Relaxed structures: F-43m GaSb(110) on I-42d CuGaSe2(101)

4 cells of GaSb(110) on 3 of CuGaSe2(101), with [1-1-1] along [1-3-1]; the film is strained by +1.3% and −2.9% in the plane and +0.1% along its normal. The learned potential PET-MAD placed the film on the substrate, for up to three pairs of terminations. DFT then relaxed up to 6 Å on each side of the interface, with the rest of the substrate held and the rest of the film rigid, and the same atoms of each slab alone.

The interface (30 Cu, 74 Ga, 44 Sb and 60 Se atoms), relaxed in r2SCAN+rVV10:
208
Lattice="8.3915 6.1885 0 -8.3915 6.1885 0 0 0 61.44" pbc="T T F"
Se -6.977 5.305 6.885
Se -1.382 5.305 6.885
Se 4.212 5.305 6.885
Se 1.314 2.914 7.897
Se -1.483 9.103 7.897
Se 4.111 9.103 7.897
Ga -5.987 7.027 8.074
Ga -0.393 7.027 8.074
Ga 5.201 7.027 8.074
Ga -2.809 4.657 8.67
Ga 2.785 4.657 8.67
Ga -0.012 10.845 8.67
Se -4.11 6.612 9.449
Se 1.484 6.612 9.449
Se 7.079 6.612 9.449
Cu 0.112 2.336 9.89
Cu -2.685 8.524 9.89
Cu 2.91 8.524 9.89
Se -1.396 4.105 10.587
Se 4.198 4.105 10.587
Se 1.401 10.294 10.587
Cu -5.627 5.978 11.203
Cu -0.032 5.978 11.203
Cu 5.562 5.978 11.203
Se 1.394 1.666 11.821
Se -1.404 7.855 11.821
Se 4.191 7.855 11.821
Ga -2.797 3.527 12.462
Ga 2.797 3.527 12.462
Ga 0 9.715 12.462
Se -4.217 5.39 13.086
Se 1.377 5.39 13.086
Se 6.971 5.39 13.086
Ga 0 1.065 13.71
Ga -2.797 7.253 13.71
Ga 2.797 7.253 13.71
Se -1.399 2.938 14.353
Se -4.196 9.126 14.353
Se 1.399 9.126 14.353
Cu -5.594 4.791 14.957
Cu 0 4.791 14.957
Cu 5.594 4.791 14.957
Se -6.971 6.654 15.581
Se -1.377 6.654 15.581
Se 4.217 6.654 15.581
Cu -2.797 2.329 16.205
Cu 2.797 2.329 16.205
Cu 0 8.518 16.205
Se -4.196 4.183 16.809
Se 1.399 4.183 16.809
Se -1.399 10.371 16.809
Ga -2.797 6.055 17.452
Ga 2.797 6.055 17.452
Ga 0 12.244 17.452
Se -1.42 1.73 18.076
Se -4.217 7.919 18.076
Se 1.377 7.919 18.076
Ga 0 3.593 18.7
Ga -2.797 9.782 18.7
Ga 2.797 9.782 18.7
Se -6.993 5.466 19.343
Se -1.399 5.466 19.343
Se 4.196 5.466 19.343
Cu -5.594 7.32 19.947
Cu 0 7.32 19.947
Cu 5.594 7.32 19.947
Se 1.42 2.994 20.571
Se -1.377 9.183 20.571
Se 4.217 9.183 20.571
Cu -2.797 4.858 21.195
Cu 2.797 4.858 21.195
Cu 0 11.046 21.195
Se -4.196 6.711 21.799
Se 1.399 6.711 21.799
Se 6.993 6.711 21.799
Ga 0 2.396 22.442
Ga -2.797 8.584 22.442
Ga 2.797 8.584 22.442
Se -1.42 4.259 23.066
Se 4.174 4.259 23.066
Se 1.377 10.447 23.066
Ga -5.594 6.122 23.69
Ga 0 6.122 23.69
Ga 5.594 6.122 23.69
Se 1.399 1.806 24.333
Se -1.399 7.995 24.333
Se 4.196 7.995 24.333
Cu -2.797 3.66 24.938
Cu 2.797 3.66 24.938
Cu 0 9.848 24.938
Se -4.174 5.523 25.561
Se 1.42 5.523 25.561
Se 7.014 5.523 25.561
Cu 0 1.201 26.201
Cu 2.874 7.341 26.249
Cu -2.761 7.356 26.194
Se -4.143 9.228 26.735
Se -1.449 3.019 26.825
Se 1.387 9.157 26.751
Ga -5.607 4.843 27.384
Ga -0.046 4.896 27.364
Ga 5.604 4.918 27.433
Se -6.968 6.747 28.028
Se -1.465 6.712 28.095
Se 4.238 6.802 28.174
Ga 2.84 2.439 28.605
Ga 0.002 8.573 28.668
Ga -2.727 2.47 28.849
Se 1.53 4.416 29.097
Se -1.266 10.56 29.223
Se -4.361 4.245 29.366
Cu 2.485 6.52 29.73
Cu -2.977 6.136 29.842
Cu -8.074 6.036 30.043
Se -1.038 1.918 30.547
Se -4.218 8.091 30.523
Cu 1.965 10.257 30.657
Se 1.063 8.058 30.767
Cu -2.905 9.961 30.775
Cu 0.302 3.756 30.985
Sb -2.701 5.511 32.408
Sb -7.029 5.696 32.478
Sb 5.51 5.365 32.65
Ga -0.909 0.837 32.812
Sb 1.269 5.175 32.795
Ga -4.81 7.05 32.77
Ga -0.592 6.977 32.874
Ga 3.349 6.697 33.025
Ga -2.764 4.102 34.677
Sb 3.462 8.722 34.709
Ga 1.367 10.332 34.685
Sb -0.691 8.729 34.814
Sb -0.764 2.433 34.887
Sb -4.897 8.608 34.894
Ga -2.856 10.214 34.898
Ga 1.378 3.917 35.045
Sb -2.801 5.522 36.941
Ga 3.481 7.187 36.935
Ga -0.726 0.901 37.02
Sb -7.003 5.54 36.954
Sb 1.389 5.594 37.039
Sb 5.552 5.568 37.015
Ga -4.891 7.082 37.022
Ga -0.724 7.144 36.962
Sb -0.715 2.46 39.144
Ga -2.813 4.035 39.144
Ga 1.383 4.035 39.144
Sb -4.911 8.649 39.144
Sb -0.715 8.649 39.144
Sb 3.48 8.649 39.144
Ga -2.813 10.223 39.144
Ga 1.383 10.223 39.144
Ga -0.715 0.94 41.307
Sb -7.009 5.555 41.307
Sb -2.813 5.555 41.307
Sb 1.382 5.555 41.307
Sb 5.578 5.555 41.307
Ga -4.911 7.129 41.307
Ga -0.715 7.129 41.307
Ga 3.481 7.129 41.307
Sb -0.715 2.46 43.471
Ga -2.813 4.035 43.471
Ga 1.383 4.035 43.471
Sb -4.911 8.649 43.471
Sb -0.715 8.649 43.471
Sb 3.48 8.649 43.471
Ga -2.813 10.223 43.471
Ga 1.383 10.223 43.471
Ga -0.715 0.94 45.634
Sb -7.009 5.555 45.634
Sb -2.813 5.555 45.634
Sb 1.382 5.555 45.634
Sb 5.578 5.555 45.634
Ga -4.911 7.129 45.634
Ga -0.715 7.129 45.634
Ga 3.481 7.129 45.634
Sb -0.715 2.46 47.797
Ga -2.813 4.035 47.797
Ga 1.383 4.035 47.797
Sb -4.911 8.649 47.797
Sb -0.715 8.649 47.797
Sb 3.48 8.649 47.797
Ga -2.813 10.223 47.797
Ga 1.383 10.223 47.797
Ga -0.713 0.93 49.944
Ga -4.908 7.119 49.944
Ga -0.713 7.119 49.944
Ga 3.483 7.119 49.944
Sb -7.007 5.533 49.982
Sb -2.811 5.533 49.982
Sb 1.385 5.533 49.982
Sb 5.58 5.533 49.982
Sb -0.711 2.474 52.092
Sb -4.907 8.662 52.092
Sb -0.711 8.662 52.092
Sb 3.485 8.662 52.092
Ga -2.808 4.066 52.223
Ga 1.388 4.066 52.223
Ga -2.808 10.254 52.223
Ga 1.388 10.254 52.223
Ga -4.918 6.662 53.767
Ga -0.722 6.662 53.767
Ga 3.473 6.662 53.767
Ga 7.669 6.662 53.767
Sb -7.014 5.346 54.565
Sb -2.819 5.346 54.565
Sb 1.377 5.346 54.565
Sb 5.573 5.346 54.565

The strained slab of F-43m GaSb(110) alone (44 Ga and 44 Sb atoms), relaxed in r2SCAN+rVV10:
88
Lattice="8.3915 6.1885 0 -8.3915 6.1885 0 0 0 35.84" pbc="T T F"
Sb -7 5.332 6.836
Sb -2.804 5.331 6.836
Sb 1.391 5.331 6.837
Sb 5.587 5.331 6.836
Ga -4.902 6.652 7.624
Ga -0.707 6.652 7.624
Ga 3.489 6.652 7.624
Ga 7.685 6.652 7.624
Ga -2.802 4.052 9.181
Ga 1.394 4.052 9.181
Ga -2.802 10.241 9.181
Ga 1.394 10.241 9.181
Sb -0.704 2.466 9.302
Sb -4.9 8.655 9.302
Sb -0.704 8.655 9.302
Sb 3.492 8.655 9.302
Sb -6.997 5.519 11.408
Sb -2.802 5.519 11.408
Sb 1.394 5.519 11.408
Sb 5.59 5.519 11.408
Ga -0.704 0.91 11.452
Ga -4.9 7.099 11.451
Ga -0.704 7.099 11.451
Ga 3.492 7.099 11.452
Sb -0.705 2.444 13.592
Ga -2.803 4.019 13.592
Ga 1.393 4.019 13.592
Sb -4.901 8.633 13.592
Sb -0.705 8.633 13.592
Sb 3.491 8.633 13.592
Ga -2.803 10.207 13.592
Ga 1.393 10.207 13.592
Ga -0.705 0.924 15.755
Sb -6.998 5.538 15.755
Sb -2.803 5.538 15.755
Sb 1.393 5.538 15.755
Sb 5.589 5.538 15.755
Ga -4.9 7.113 15.755
Ga -0.705 7.113 15.755
Ga 3.491 7.113 15.755
Sb -0.705 2.444 17.919
Ga -2.803 4.019 17.919
Ga 1.393 4.019 17.919
Sb -4.901 8.633 17.919
Sb -0.705 8.633 17.919
Sb 3.491 8.633 17.919
Ga -2.803 10.207 17.919
Ga 1.393 10.207 17.919
Ga -0.705 0.924 20.082
Sb -6.998 5.538 20.082
Sb -2.803 5.538 20.082
Sb 1.393 5.538 20.082
Sb 5.589 5.538 20.082
Ga -4.9 7.113 20.082
Ga -0.705 7.113 20.082
Ga 3.491 7.113 20.082
Sb -0.705 2.444 22.245
Ga -2.803 4.019 22.245
Ga 1.393 4.019 22.245
Sb -4.901 8.633 22.245
Sb -0.705 8.633 22.245
Sb 3.491 8.633 22.245
Ga -2.803 10.207 22.245
Ga 1.393 10.207 22.245
Ga -0.702 0.914 24.392
Sb -6.996 5.517 24.43
Sb -2.8 5.517 24.43
Sb 1.395 5.517 24.43
Sb 5.591 5.517 24.43
Ga -4.898 7.102 24.392
Ga -0.702 7.102 24.392
Ga 3.494 7.102 24.392
Sb -0.7 2.457 26.54
Sb -4.896 8.646 26.54
Sb -0.7 8.646 26.54
Sb 3.495 8.646 26.54
Ga -2.797 4.05 26.672
Ga 1.398 4.05 26.672
Ga -2.797 10.238 26.672
Ga 1.398 10.238 26.672
Ga -4.908 6.646 28.215
Ga -0.712 6.646 28.215
Ga 3.484 6.646 28.215
Ga 7.68 6.646 28.215
Sb -7.004 5.329 29.013
Sb -2.808 5.329 29.013
Sb 1.387 5.329 29.013
Sb 5.583 5.329 29.013

The interface (30 Cu, 74 Ga, 44 Sb and 60 Se atoms), relaxed in r2SCAN+rVV10:
208
Lattice="8.3915 6.1885 0 -8.3915 6.1885 0 0 0 61.44" pbc="T T F"
Se -1.78 1.667 6.891
Se -4.577 7.855 6.891
Se 1.018 7.855 6.891
Cu -0.081 0.382 7.582
Cu -2.878 6.571 7.582
Cu 2.717 6.571 7.582
Cu -0.322 2.949 8.177
Cu -3.119 9.137 8.177
Cu 2.475 9.137 8.177
Se -6.889 5.226 8.474
Se -1.294 5.226 8.474
Se 4.3 5.226 8.474
Ga -5.51 7.199 8.983
Ga 0.085 7.199 8.983
Ga 5.679 7.199 8.983
Se 1.42 2.841 9.728
Se -1.377 9.029 9.728
Se 4.217 9.029 9.728
Ga -2.793 4.752 10.325
Ga 2.802 4.752 10.325
Ga 0.004 10.941 10.325
Se -4.199 6.607 10.963
Se 1.395 6.607 10.963
Se 6.989 6.607 10.963
Cu -0.005 2.265 11.566
Cu -2.803 8.454 11.566
Cu 2.792 8.454 11.566
Se -1.377 4.126 12.19
Se 4.217 4.126 12.19
Se 1.42 10.314 12.19
Cu -5.594 5.989 12.814
Cu 0 5.989 12.814
Cu 5.594 5.989 12.814
Se 1.399 1.654 13.418
Se -1.399 7.842 13.418
Se 4.196 7.842 13.418
Ga -2.797 3.527 14.061
Ga 2.797 3.527 14.061
Ga 0 9.715 14.061
Se -4.217 5.39 14.685
Se 1.377 5.39 14.685
Se 6.971 5.39 14.685
Ga 0 1.065 15.309
Ga -2.797 7.253 15.309
Ga 2.797 7.253 15.309
Se -1.399 2.938 15.952
Se -4.196 9.126 15.952
Se 1.399 9.126 15.952
Cu -5.594 4.791 16.556
Cu 0 4.791 16.556
Cu 5.594 4.791 16.556
Se -6.971 6.654 17.18
Se -1.377 6.654 17.18
Se 4.217 6.654 17.18
Cu -2.797 2.329 17.804
Cu 2.797 2.329 17.804
Cu 0 8.518 17.804
Se -4.196 4.183 18.408
Se 1.399 4.183 18.408
Se -1.399 10.371 18.408
Ga -2.797 6.055 19.052
Ga 2.797 6.055 19.052
Ga 0 12.244 19.052
Se -1.42 1.73 19.675
Se -4.217 7.919 19.675
Se 1.377 7.919 19.675
Ga 0 3.593 20.299
Ga -2.797 9.782 20.299
Ga 2.797 9.782 20.299
Se -6.993 5.466 20.942
Se -1.399 5.466 20.942
Se 4.196 5.466 20.942
Cu -5.594 7.32 21.547
Cu 0 7.32 21.547
Cu 5.594 7.32 21.547
Se 1.42 2.994 22.17
Se -1.377 9.183 22.17
Se 4.217 9.183 22.17
Cu -2.797 4.858 22.794
Cu 2.797 4.858 22.794
Cu 0 11.046 22.794
Se -4.196 6.711 23.399
Se 1.399 6.711 23.399
Se 6.993 6.711 23.399
Ga 0 2.396 24.042
Ga -2.797 8.584 24.042
Ga 2.797 8.584 24.042
Se -1.42 4.259 24.666
Se 4.174 4.259 24.666
Se 1.377 10.447 24.666
Ga -5.594 6.122 25.289
Ga 0 6.122 25.289
Ga 5.594 6.122 25.289
Se 1.387 1.814 25.931
Se 4.226 8.03 25.907
Se -1.399 7.979 25.955
Cu 2.821 3.631 26.538
Cu -0.035 9.859 26.509
Cu -2.644 3.595 26.644
Se -4.102 5.475 27.09
Se 1.402 5.473 27.143
Se 7.059 5.581 27.135
Cu 2.676 7.435 27.606
Cu -0.068 1.319 27.796
Cu -2.742 7.303 27.854
Se -4.078 9.245 28.313
Se 1.357 9.294 28.369
Se -1.448 3.072 28.673
Ga -5.597 5.015 28.919
Ga 5.554 5.053 28.94
Ga 0.111 4.917 29.122
Se 4.012 6.792 29.44
Se -6.886 6.907 29.5
Se -1.341 6.752 29.765
Ga 3.095 2.42 30.295
Ga 0.06 8.771 30.336
Ga -3.166 2.459 30.425
Se -4.395 4.519 30.912
Se -1.675 10.424 30.913
Se 1.624 4.319 30.988
Sb 0.524 1.338 32.478
Ga -1.603 6.423 32.464
Sb -3.886 7.752 32.513
Ga 2.661 5.999 32.566
Sb 4.941 7.378 32.735
Sb 0.68 7.739 32.679
Ga 7.043 5.817 32.836
Ga -5.767 5.985 32.902
Sb -1.52 4.525 34.537
Ga 0.511 2.772 34.688
Ga -3.531 2.846 34.802
Sb 2.553 4.477 34.779
Ga -3.746 9.112 34.796
Sb -5.661 4.368 34.923
Ga 0.602 9.072 34.95
Sb -1.549 10.524 34.937
Ga -1.56 5.908 36.858
Sb -3.634 7.54 36.931
Sb 0.552 1.387 36.95
Ga -5.736 6 36.996
Ga 2.679 5.962 36.956
Ga 6.878 5.974 36.995
Sb 0.553 7.47 37.007
Sb 4.785 7.535 36.972
Ga -3.635 2.865 39.117
Ga 0.561 2.865 39.117
Sb -5.733 4.44 39.117
Sb -1.537 4.44 39.117
Sb 2.658 4.44 39.117
Ga -3.635 9.054 39.117
Ga 0.561 9.054 39.117
Sb -1.537 10.628 39.117
Sb 0.56 1.345 41.281
Ga -5.733 5.96 41.281
Ga -1.537 5.96 41.281
Ga 2.659 5.96 41.281
Ga 6.854 5.96 41.281
Sb -3.635 7.534 41.281
Sb 0.56 7.534 41.281
Sb 4.756 7.534 41.281
Ga -3.635 2.865 43.444
Ga 0.561 2.865 43.444
Sb -5.733 4.44 43.444
Sb -1.537 4.44 43.444
Sb 2.658 4.44 43.444
Ga -3.635 9.054 43.444
Ga 0.561 9.054 43.444
Sb -1.537 10.628 43.444
Sb 0.56 1.345 45.607
Ga -5.733 5.96 45.607
Ga -1.537 5.96 45.607
Ga 2.659 5.96 45.607
Ga 6.854 5.96 45.607
Sb -3.635 7.534 45.607
Sb 0.56 7.534 45.607
Sb 4.756 7.534 45.607
Ga -3.635 2.865 47.771
Ga 0.561 2.865 47.771
Sb -5.733 4.44 47.771
Sb -1.537 4.44 47.771
Sb 2.658 4.44 47.771
Ga -3.635 9.054 47.771
Ga 0.561 9.054 47.771
Sb -1.537 10.628 47.771
Ga -5.73 5.97 49.917
Ga -1.535 5.97 49.917
Ga 2.661 5.97 49.917
Ga 6.857 5.97 49.917
Sb 0.563 1.367 49.955
Sb -3.633 7.555 49.955
Sb 0.563 7.555 49.955
Sb 4.758 7.555 49.955
Sb -5.729 4.426 52.065
Sb -1.533 4.426 52.065
Sb 2.663 4.426 52.065
Sb -1.533 10.615 52.065
Ga -3.63 2.834 52.197
Ga 0.566 2.834 52.197
Ga -3.63 9.023 52.197
Ga 0.566 9.023 52.197
Ga -5.74 6.427 53.74
Ga -1.544 6.427 53.74
Ga 2.651 6.427 53.74
Ga 6.847 6.427 53.74
Sb 0.555 1.554 54.538
Sb -3.641 7.743 54.538
Sb 0.555 7.743 54.538
Sb 4.751 7.743 54.538
